Relaxed crystal structures

Pt2Se5Br4 (P2/m), relaxed in r2SCAN+D4:
{"group": "P2/m", "cell": {"a": 6.366, "b": 3.765, "c": 11.734, "beta": 92.89}, "sites": [["Pt", "1a", 0, 0, 0], ["Pt", "1e", 0.5, 0.5, 0], ["Se", "2m", 0.3457, 0, 0.1112], ["Se", "2n", 0.8469, 0.5, 0.111], ["Se", "1c", 0, 0, 0.5], ["Br", "2m", 0.3049, 0, 0.6479], ["Br", "2n", 0.8028, 0.5, 0.614]]}

Se2Br3Cl3 (P-1), relaxed in r2SCAN+D4:
{"group": "P-1", "cell": {"a": 6.452, "b": 9.005, "c": 9.243, "alpha": 68.15, "beta": 88.3, "gamma": 72.56}, "sites": [["Se", "2i", 0.96, 0.8984, 0.2187], ["Se", "2i", 0.8964, 0.6371, 0.6677], ["Br", "2i", 0.2946, 0.8788, 0.0319], ["Br", "2i", 0.2307, 0.6713, 0.4441], ["Br", "2i", 0.6422, 0.9039, 0.3726], ["Cl", "2i", 0.1432, 0.4334, 0.8465], ["Cl", "2i", 0.6055, 0.6245, 0.7929], ["Cl", "2i", 0.9604, 0.8638, 0.7244]]}

GaAl2Se3Br2 (P-3m1), relaxed in r2SCAN+D4:
{"group": "P-3m1", "cell": {"a": 3.797, "c": 34.643}, "sites": [["Ga", "2c", 0, 0, 0.035], ["Se", "2d", "1/3", "2/3", 0.0678], ["Br", "2d", "2/3", "1/3", 0.1627], ["Al", "2d", "2/3", "1/3", 0.2268], ["Se", "2d", "1/3", "2/3", 0.2581], ["Br", "2d", "2/3", "1/3", 0.355], ["Al", "2d", "2/3", "1/3", 0.4191], ["Se", "2d", "1/3", "2/3", 0.4503]]}

Al2GeSe3Br2 (P-3m1), relaxed in r2SCAN+D4:
{"group": "P-3m1", "cell": {"a": 3.792, "c": 34.487}, "sites": [["Ge", "2d", "1/3", "2/3", 0.0282], ["Se", "2c", 0, 0, 0.0665], ["Br", "2d", "2/3", "1/3", 0.161], ["Al", "2d", "2/3", "1/3", 0.2255], ["Se", "2d", "1/3", "2/3", 0.257], ["Br", "2d", "2/3", "1/3", 0.3542], ["Al", "2d", "2/3", "1/3", 0.4186], ["Se", "2d", "1/3", "2/3", 0.45]]}

ScAlSe2Br2 (P-3m1), relaxed in r2SCAN+D4:
{"group": "P-3m1", "cell": {"a": 3.829, "c": 25.891}, "sites": [["Se", "2d", "1/3", "2/3", 0.0622], ["Sc", "2c", 0, 0, 0.1145], ["Br", "2d", "2/3", "1/3", 0.1816], ["Br", "2d", "1/3", "2/3", 0.3067], ["Al", "2d", "1/3", "2/3", 0.3925], ["Se", "2d", "2/3", "1/3", 0.4337]]}

ScAl2Se3Br2 (P-3m1), relaxed in r2SCAN+D4:
{"group": "P-3m1", "cell": {"a": 3.811, "c": 34.114}, "sites": [["Se", "2d", "1/3", "2/3", 0.0472], ["Sc", "2c", 0, 0, 0.0872], ["Br", "2d", "2/3", "1/3", 0.1383], ["Br", "2d", "1/3", "2/3", 0.2333], ["Al", "2d", "1/3", "2/3", 0.2984], ["Se", "2c", 0, 0, 0.33], ["Se", "2d", "1/3", "2/3", 0.43], ["Al", "2c", 0, 0, 0.4625]]}

Al2GeSe3Br2 (P-3m1), relaxed in r2SCAN+D4:
{"group": "P-3m1", "cell": {"a": 3.769, "c": 36.105}, "sites": [["Se", "2d", "1/3", "2/3", 0.0448], ["Ge", "2c", 0, 0, 0.0831], ["Br", "2d", "2/3", "1/3", 0.1755], ["Al", "2d", "2/3", "1/3", 0.2372], ["Se", "2d", "1/3", "2/3", 0.2675], ["Br", "2d", "2/3", "1/3", 0.3605], ["Al", "2d", "2/3", "1/3", 0.422], ["Se", "2d", "1/3", "2/3", 0.4523]]}

Ga2AlSe3Br2 (P-3m1), relaxed in r2SCAN+D4:
{"group": "P-3m1", "cell": {"a": 3.8, "c": 34.542}, "sites": [["Ga", "2c", 0, 0, 0.0351], ["Se", "2d", "1/3", "2/3", 0.0679], ["Br", "2d", "2/3", "1/3", 0.1612], ["Ga", "2d", "2/3", "1/3", 0.2265], ["Se", "2d", "1/3", "2/3", 0.2585], ["Br", "2d", "2/3", "1/3", 0.3546], ["Al", "2d", "2/3", "1/3", 0.419], ["Se", "2d", "1/3", "2/3", 0.4502]]}

CuAl2Se3Br2 (P-3m1), relaxed in r2SCAN+D4:
{"group": "P-3m1", "cell": {"a": 3.804, "c": 32.953}, "sites": [["Cu", "2d", "2/3", "1/3", 0.0223], ["Se", "2d", "1/3", "2/3", 0.0508], ["Br", "2d", "2/3", "1/3", 0.1468], ["Al", "2d", "2/3", "1/3", 0.2143], ["Se", "2d", "1/3", "2/3", 0.2471], ["Br", "2c", 0, 0, 0.3479], ["Al", "2c", 0, 0, 0.4154], ["Se", "2d", "1/3", "2/3", 0.4481]]}

CuAl2Se3Br2 (P-3m1), relaxed in r2SCAN+rVV10:
{"group": "P-3m1", "cell": {"a": 3.799, "c": 32.692}, "sites": [["Cu", "2d", "2/3", "1/3", 0.0223], ["Se", "2d", "1/3", "2/3", 0.0513], ["Br", "2d", "2/3", "1/3", 0.1467], ["Al", "2d", "2/3", "1/3", 0.2148], ["Se", "2d", "1/3", "2/3", 0.2479], ["Br", "2c", 0, 0, 0.3475], ["Al", "2c", 0, 0, 0.4155], ["Se", "2d", "1/3", "2/3", 0.4487]]}
